Relaxed structures from a DFT study of the gas-phase oxidative addition Ir(C2H4)Cp + H2 → IrH2(C2H4)Cp

They can include metastable forms and fragments. Learned potentials proposed many of the starting structures.

A free molecule (7 C, 11 H and 1 Ir atoms, singlet), relaxed in ωB97X-D3(BJ):
19
pbc="F F F"
Ir 0.051 0.242 -0.544
C 0.947 1.971 0.305
H 1.421 1.739 1.266
H 1.587 2.536 -0.377
C -0.466 2.145 0.246
H -0.891 2.84 -0.481
H -1.06 2.046 1.162
C 0.524 -1.264 1.132
H 1.159 -1.054 1.992
C -0.896 -1.09 1.078
H -1.525 -0.724 1.889
C -1.344 -1.479 -0.215
H -2.377 -1.484 -0.56
C -0.193 -1.882 -0.981
H -0.204 -2.289 -1.99
C 0.961 -1.762 -0.126
H 1.985 -2.019 -0.393
H -0.752 0.874 -1.739
H 1.073 0.653 -1.666
